Relaxed surfaces of Zn2Ti3O8 (P-4)

Miller indices refer to the conventional cell with roughly a = 4.8 Å, c = 8.3 Å. A slab's termination, or an adsorbate's site, needn't be the most stable one. Unless it was free, the lattice is the bulk crystal's, which may come from another functional.

A (101) slab (48 O, 18 Ti and 12 Zn atoms), relaxed in r2SCAN with the first 30 atoms held:
78
Lattice="9.5 0 0 0 9.8203 0 0 0 27.1722" pbc="T T F"
O 0.847 1.839 11.507
O 5.597 1.839 11.507
O 3.37 6.595 11.612
O 8.12 6.595 11.612
Zn 0 5.225 12.022
Zn 4.75 5.225 12.022
O 3.728 3.682 12.746
O 8.478 3.682 12.746
O 1.187 8.447 12.836
O 5.938 8.447 12.836
Ti 0 2.216 13.073
Ti 4.75 2.216 13.073
Ti 2.375 7.085 13.05
Ti 7.125 7.085 13.05
O 1.38 5.607 13.401
O 6.13 5.607 13.401
O 3.903 0.69 13.586
O 8.653 0.69 13.586
Zn 2.375 4.076 14.101
Zn 7.125 4.076 14.101
Ti 0 8.987 14.101
Ti 4.75 8.987 14.101
O 3.563 7.628 14.317
O 8.313 7.628 14.317
O 1.022 2.72 14.488
O 5.772 2.72 14.488
O 0.847 9.361 15.665
O 5.597 9.361 15.665
O 3.37 4.298 15.769
O 8.12 4.298 15.769
O 3.879 8.822 7.333
O 0.483 5.46 7.419
O 8.701 8.642 7.354
Zn 0.454 7.318 7.673
Zn 4.899 7.518 8.157
O 7.355 4.98 8.543
O 6.514 0.808 8.648
O 1.715 0.906 8.62
O 4.198 5.782 8.642
Ti 9.213 4.569 8.708
Ti 7.672 9.204 8.674
Ti 2.817 9.282 8.669
O 9.191 2.752 8.862
O 4.7 2.893 8.948
Ti 5.484 4.51 8.918
O 1.848 7.747 8.977
O 6.532 7.8 9.094
Ti 5.223 1.341 9.789
Ti 0.42 1.381 9.778
Zn 2.47 6.151 9.868
O 4.025 9.813 9.947
Zn 7.168 6.303 10.05
O 8.818 9.768 9.964
O 0.698 5.198 10.173
O 5.872 4.861 10.602
Zn 4.803 2.985 16.174
Zn 0.041 3.075 16.161
O 5.779 5.955 16.491
O 8.752 1.493 16.998
O 1.487 6.375 17.114
O 4.039 1.443 17.162
Ti 2.455 4.784 17.228
Ti 7.112 4.962 17.247
Ti 0.049 9.685 17.259
Ti 5.033 9.677 17.387
O 6.173 3.432 17.548
O 1.448 3.305 17.57
Zn 2.307 1.627 17.818
Zn 7.112 1.867 17.816
O 8.724 8.072 17.781
Ti 4.972 6.441 18.075
O 4.343 8.174 18.12
O 8.789 5.236 18.254
Ti 0.19 6.692 18.276
O 1.342 0.144 18.399
O 6.415 0.269 18.38
O 3.638 5.178 18.488
O 6.401 5.945 18.905

A (100) slab (48 O, 18 Ti and 12 Zn atoms), relaxed in r2SCAN with the first 30 atoms held:
78
Lattice="4.75 0 0 0 17.1903 0 0 0 28.9501" pbc="T T F"
Zn 2.375 0 12.1
Ti 0 6.47 12.1
Zn 2.375 8.595 12.1
Ti 0 15.065 12.1
O 1.022 7.595 13.095
O 1.022 16.19 13.095
O 3.903 5.382 13.288
O 3.903 13.977 13.288
O 3.37 1 13.453
O 3.37 9.596 13.453
O 1.187 3.213 13.628
O 1.187 11.808 13.628
Zn 0 0 14.475
Ti 2.375 2.125 14.475
Ti 0 4.298 14.475
Zn 0 8.595 14.475
Ti 2.375 10.721 14.475
Ti 0 12.893 14.475
O 3.563 3.213 15.322
O 3.563 11.808 15.322
O 1.38 1 15.497
O 1.38 9.596 15.497
O 0.847 5.382 15.663
O 0.847 13.977 15.663
O 3.728 7.595 15.855
O 3.728 16.19 15.855
Zn 2.375 0 16.85
Ti 0 6.47 16.85
Zn 2.375 8.595 16.85
Ti 0 15.065 16.85
O 1.417 3.293 8.732
O 4.262 5.936 8.709
O 3.198 9.152 8.723
O 1.726 12.232 8.701
O 3.87 14.128 8.736
O 3.523 0.661 8.757
O 1.228 15.646 8.918
Zn 3.089 15.85 8.967
Ti 0.754 13.791 9.232
Ti 3.903 7.629 9.439
Ti 2.753 10.914 9.417
Ti 2.594 2.088 9.504
Ti 0.243 4.462 9.554
Zn 0.351 0.016 9.736
O 4.256 11.616 9.986
O 3.77 3.271 10.192
O 0.613 8.206 10.25
O 1.584 1.142 10.704
Zn 0.32 10.099 10.655
O 0.883 5.283 11.038
O 2.143 10.275 11.049
O 3.731 16.198 11.042
O 0.976 14.012 11.06
O 3.253 7.157 11.172
O 1.497 15.752 17.778
O 2.607 1.68 17.901
O 3.774 5.417 17.89
O 1.019 7.603 17.908
O 3.867 13.878 17.912
O 3.166 9.737 18.246
Zn 4.43 1.504 18.295
O 4.137 16.801 18.7
O 0.98 11.866 18.758
O 0.494 3.021 18.964
Zn 4.399 8.611 19.214
Ti 2.156 10.683 19.446
Ti 4.507 13.058 19.396
Ti 1.997 2.319 19.533
Ti 0.847 16.224 19.511
Ti 3.996 5.196 19.718
O 3.522 7.05 20.032
Zn 1.661 7.255 19.983
O 1.552 0.556 20.227
O 3.024 3.637 20.249
O 0.88 5.533 20.214
O 1.227 9.256 20.193
O 3.333 11.888 20.218
O 0.488 14.531 20.241

A (101) slab (24 O, 9 Ti and 6 Zn atoms), relaxed in r2SCAN with the first 13 atoms held:
39
Lattice="4.75 0 0 0 9.8203 0 0 0 25.9955" pbc="T T F"
O 0.847 1.839 11.507
O 3.37 6.595 11.612
Zn 0 5.225 12.022
O 3.728 3.682 12.746
O 1.187 8.447 12.836
Ti 0 2.216 13.073
Ti 2.375 7.085 13.05
O 1.38 5.607 13.401
O 3.903 0.69 13.586
Zn 2.375 4.076 14.101
Ti 0 8.987 14.101
O 3.563 7.628 14.317
O 1.022 2.72 14.488
O 3.711 8.905 7.427
O 1.717 4.824 7.946
Zn 0.108 7.672 8.175
O 1.423 0.878 8.587
O 4.035 6.055 8.695
Ti 2.631 9.346 8.754
Ti 0.318 4.543 8.883
O 4.229 2.873 9.117
O 1.684 7.83 9.188
Zn 2.449 6.095 9.735
Ti 0.212 1.418 9.803
O 3.766 0.075 10.078
O 1.099 4.929 10.529
O 3.365 4.359 15.823
O 0.759 9.309 15.77
Zn 0.004 2.981 16.08
O 3.914 1.51 17.06
O 1.199 6.25 17.148
Ti 2.385 4.845 17.233
Ti 0.035 9.711 17.346
O 1.347 3.411 17.577
Zn 2.225 1.751 17.794
O 3.94 8.208 18.121
Ti 4.685 6.637 18.343
O 1.337 0.283 18.452
O 3.52 5.289 18.618

A (110) slab (32 O, 12 Ti and 8 Zn atoms), relaxed in r2SCAN with the first 23 atoms held:
52
Lattice="6.7175 0 0 0 8.5951 0 0 0 26.9499" pbc="T T F"
Zn 0 0 10.962
Zn 3.359 0 10.962
Ti 0 4.298 10.962
O 1.438 3.213 11.203
O 5.019 7.595 11.215
O 6.476 5.382 12.4
O 3.106 1 12.622
Ti 1.679 2.125 12.641
Ti 5.038 6.47 12.641
O 0.253 1 12.66
O 3.6 5.382 12.882
O 1.92 3.213 14.08
O 5.057 7.595 14.068
Zn 0 0 14.321
Zn 3.359 0 14.321
Ti 3.359 4.298 14.321
O 4.797 3.213 14.562
O 1.66 7.595 14.574
O 3.118 5.382 15.759
O 3.612 1 16.019
O 6.464 1 15.981
Ti 5.038 2.125 16
Ti 1.679 6.47 16
O 3.198 5.188 6.715
O 5.054 7.162 7.502
Ti 4.412 5.262 7.793
O 5.044 3.427 7.949
O 1.695 7.515 7.909
Zn 6.596 8.084 7.986
Zn 3.519 8.172 7.956
O 3.624 0.997 9.25
O 6.434 0.957 9.216
Ti 5.052 2.194 9.22
Ti 1.821 6.362 9.349
O 3.459 5.67 9.395
O 0.308 5.315 9.482
O 5.315 3.176 10.74
O 1.683 7.586 10.698
O 0.319 5.365 16.55
O 5.167 3.227 17.443
O 1.804 7.599 17.401
Zn 0.109 8.557 17.533
Zn 3.429 0.016 17.721
Ti 6.466 4.393 18.011
O 5.106 7.811 18.046
O 0.935 3.175 18.773
O 2.948 1.276 19.103
O 6.117 5.497 19.351
O 0.335 0.325 19.579
Ti 1.449 1.736 19.696
Ti 5.732 7.338 19.719
O 4.603 7.542 20.884
